Relaxed structures: Fm-3m Au(100) on I-42m Cu2WS4(001)

13 cells of Au(100) on 4 of Cu2WS4(001), with [05-1] along [100]; the film is strained by +3.0% and +3.0% in the plane and −5.6% along its normal. The learned potential PET-MAD placed the film on the substrate, for up to three pairs of terminations. DFT then relaxed up to 6 Å on each side of the interface, with the rest of the substrate held and the rest of the film rigid, and the same atoms of each slab alone.

The interface (Au78Cu32S64W16), relaxed in r2SCAN+rVV10:
190
Lattice="10.7949 0 0 0 10.7949 0 0 0 43.2" pbc="T T F"
S 1.407 1.408 6.662
S 6.804 1.408 6.662
S 3.988 3.987 6.662
S 9.385 3.987 6.662
S 1.407 6.806 6.662
S 6.804 6.806 6.662
S 3.988 9.384 6.662
S 9.385 9.384 6.662
W 2.698 2.698 7.95
W 8.095 2.698 7.95
W 2.698 8.096 7.95
W 8.095 8.096 7.95
Cu 2.697 0 7.961
Cu 8.094 0 7.961
Cu 0 2.694 7.965
Cu 5.397 2.694 7.965
Cu 2.697 5.398 7.961
Cu 8.094 5.398 7.961
Cu 0 8.092 7.965
Cu 5.397 8.092 7.965
S 3.982 1.41 9.248
S 9.379 1.41 9.248
S 1.409 3.984 9.248
S 6.807 3.984 9.248
S 3.982 6.807 9.248
S 9.379 6.807 9.248
S 1.409 9.381 9.248
S 6.807 9.381 9.248
S 1.288 1.288 11.78
S 6.686 1.288 11.78
S 4.109 4.109 11.78
S 9.507 4.109 11.78
S 1.288 6.686 11.78
S 6.686 6.686 11.78
S 4.109 9.507 11.78
S 9.507 9.507 11.78
W 0 0 13.069
Cu 2.699 0 13.069
W 5.397 0 13.069
Cu 8.096 0 13.069
Cu 0 2.699 13.069
Cu 5.397 2.699 13.069
W 0 5.397 13.069
Cu 2.699 5.397 13.069
W 5.397 5.397 13.069
Cu 8.096 5.397 13.069
Cu 0 8.096 13.069
Cu 5.397 8.096 13.069
S 4.109 1.288 14.358
S 9.507 1.288 14.358
S 1.288 4.109 14.358
S 6.686 4.109 14.358
S 4.109 6.686 14.358
S 9.507 6.686 14.358
S 1.288 9.507 14.358
S 6.686 9.507 14.358
S 1.411 1.411 16.832
S 6.808 1.411 16.832
S 3.987 3.987 16.832
S 9.384 3.987 16.832
S 1.411 6.808 16.832
S 6.808 6.808 16.832
S 3.987 9.384 16.832
S 9.384 9.384 16.832
Cu 2.699 0 18.121
Cu 8.096 0 18.121
Cu 0 2.699 18.121
W 2.699 2.699 18.121
Cu 5.397 2.699 18.121
W 8.096 2.699 18.121
Cu 2.699 5.397 18.121
Cu 8.096 5.397 18.121
Cu 0 8.096 18.121
W 2.699 8.096 18.121
Cu 5.397 8.096 18.121
W 8.096 8.096 18.121
S 3.987 1.411 19.41
S 9.384 1.411 19.41
S 1.411 3.987 19.41
S 6.808 3.987 19.41
S 3.987 6.808 19.41
S 9.384 6.808 19.41
S 1.411 9.384 19.41
S 6.808 9.384 19.41
S 1.202 6.589 21.724
S 4.194 9.618 21.719
S 1.231 1.292 21.826
S 4.164 4.128 21.832
S 6.802 6.753 21.898
S 9.392 9.453 21.889
S 6.78 1.457 22.035
S 9.408 3.961 22.044
Cu 2.697 5.425 23.005
Cu 10.782 8.017 23.04
Cu 5.41 8.194 23.039
Cu 2.698 10.786 22.996
W 5.385 0.098 23.114
W 0.011 5.318 23.122
W 5.388 5.508 23.091
W 0.007 10.704 23.081
Cu 8.095 0.008 23.278
Cu 0.04 2.618 23.293
Cu 5.356 2.798 23.293
Cu 8.095 5.406 23.294
S 4.022 6.843 24.295
S 1.376 9.375 24.29
S 3.979 1.295 24.419
S 1.412 4.12 24.429
S 9.634 6.65 24.514
S 6.562 9.566 24.506
S 9.643 1.083 24.62
S 6.539 4.334 24.635
Au 1.511 9 26.745
Au 3.085 0.744 26.807
Au 2.36 4.756 26.819
Au 3.95 7.28 26.75
Au 6.606 5.661 26.886
Au 10.581 6.51 26.861
Au 5.677 9.784 26.861
Au 9.64 10.638 26.884
Au 7.24 1.571 27
Au 0.63 2.344 26.956
Au 4.814 3.158 26.956
Au 8.998 3.926 26.998
Au 8.126 8.146 26.991
Au 1.091 0.225 28.744
Au 1.887 6.928 28.699
Au 3.564 9.365 28.692
Au 5.164 1.025 28.802
Au 2.726 2.746 28.832
Au 0.282 4.472 28.806
Au 4.363 5.272 28.752
Au 5.987 7.685 28.775
Au 10.262 8.614 28.771
Au 9.385 1.89 28.879
Au 6.86 3.61 28.879
Au 8.561 6.073 28.863
Au 7.689 10.222 28.866
Au 3.13 0.645 30.725
Au 7.27 1.501 30.748
Au 0.667 2.338 30.731
Au 4.785 3.16 30.731
Au 8.976 4 30.749
Au 2.321 4.852 30.725
Au 6.437 5.672 30.745
Au 10.638 6.521 30.727
Au 3.939 7.316 30.712
Au 8.124 8.148 30.731
Au 1.513 8.981 30.71
Au 5.608 9.775 30.727
Au 9.812 10.624 30.744
Au 1.065 0.259 32.663
Au 5.217 1.089 32.663
Au 9.369 1.919 32.663
Au 2.726 2.75 32.663
Au 6.878 3.58 32.663
Au 0.235 4.411 32.663
Au 4.387 5.241 32.663
Au 8.539 6.071 32.663
Au 1.896 6.902 32.663
Au 6.048 7.732 32.663
Au 10.199 8.563 32.663
Au 3.556 9.393 32.663
Au 7.708 10.223 32.663
Au 3.14 0.671 34.628
Au 7.292 1.501 34.628
Au 0.649 2.332 34.628
Au 4.801 3.162 34.628
Au 8.953 3.992 34.628
Au 2.31 4.823 34.628
Au 6.462 5.653 34.628
Au 10.614 6.484 34.628
Au 3.971 7.314 34.628
Au 8.123 8.144 34.628
Au 1.479 8.975 34.628
Au 5.631 9.805 34.628
Au 9.783 10.636 34.628
Au 1.067 0.256 36.552
Au 5.219 1.087 36.552
Au 9.37 1.917 36.552
Au 2.727 2.748 36.552
Au 6.879 3.578 36.552
Au 0.236 4.408 36.552
Au 4.388 5.239 36.552
Au 8.54 6.069 36.552
Au 1.897 6.899 36.552
Au 6.049 7.73 36.552
Au 10.201 8.56 36.552
Au 3.558 9.391 36.552
Au 7.71 10.221 36.552

The strained slab of Fm-3m Au(100) alone (Au78), relaxed in r2SCAN+rVV10:
78
Lattice="10.7949 0 0 0 10.7949 0 0 0 23.04" pbc="T T F"
Au 3.147 0.679 6.748
Au 7.298 1.508 6.748
Au 0.653 2.343 6.748
Au 4.806 3.169 6.749
Au 8.959 4.001 6.748
Au 2.312 4.831 6.749
Au 6.465 5.66 6.749
Au 10.618 6.492 6.749
Au 3.974 7.322 6.749
Au 8.126 8.154 6.748
Au 1.485 8.986 6.749
Au 5.637 9.813 6.748
Au 9.789 10.647 6.749
Au 1.07 0.266 8.647
Au 5.222 1.094 8.648
Au 9.373 1.926 8.649
Au 2.729 2.755 8.647
Au 6.882 3.585 8.647
Au 0.238 4.417 8.649
Au 4.389 5.246 8.647
Au 8.541 6.077 8.646
Au 1.899 6.908 8.647
Au 6.051 7.737 8.647
Au 10.203 8.569 8.646
Au 3.561 9.398 8.648
Au 7.713 10.229 8.648
Au 3.145 0.679 10.571
Au 7.297 1.51 10.571
Au 0.654 2.341 10.571
Au 4.806 3.171 10.57
Au 8.957 4.002 10.571
Au 2.314 4.832 10.571
Au 6.466 5.662 10.57
Au 10.618 6.493 10.57
Au 3.975 7.322 10.57
Au 8.127 8.153 10.57
Au 1.484 8.984 10.57
Au 5.636 9.813 10.571
Au 9.789 10.644 10.57
Au 1.069 0.264 12.5
Au 5.221 1.095 12.5
Au 9.372 1.925 12.5
Au 2.729 2.756 12.5
Au 6.881 3.586 12.5
Au 0.238 4.416 12.5
Au 4.39 5.247 12.5
Au 8.542 6.077 12.5
Au 1.899 6.907 12.5
Au 6.051 7.738 12.5
Au 10.203 8.568 12.5
Au 3.56 9.399 12.5
Au 7.712 10.229 12.5
Au 3.144 0.677 14.465
Au 7.295 1.507 14.465
Au 0.652 2.337 14.465
Au 4.804 3.168 14.465
Au 8.956 3.998 14.465
Au 2.313 4.829 14.465
Au 6.465 5.659 14.465
Au 10.617 6.489 14.465
Au 3.974 7.32 14.465
Au 8.126 8.15 14.465
Au 1.483 8.98 14.465
Au 5.635 9.811 14.465
Au 9.787 10.641 14.465
Au 1.07 0.262 16.388
Au 5.222 1.092 16.388
Au 9.374 1.923 16.388
Au 2.731 2.753 16.388
Au 6.883 3.584 16.388
Au 0.24 4.414 16.388
Au 4.392 5.244 16.388
Au 8.543 6.075 16.388
Au 1.901 6.905 16.388
Au 6.052 7.736 16.388
Au 10.204 8.566 16.388
Au 3.561 9.396 16.388
Au 7.713 10.227 16.388
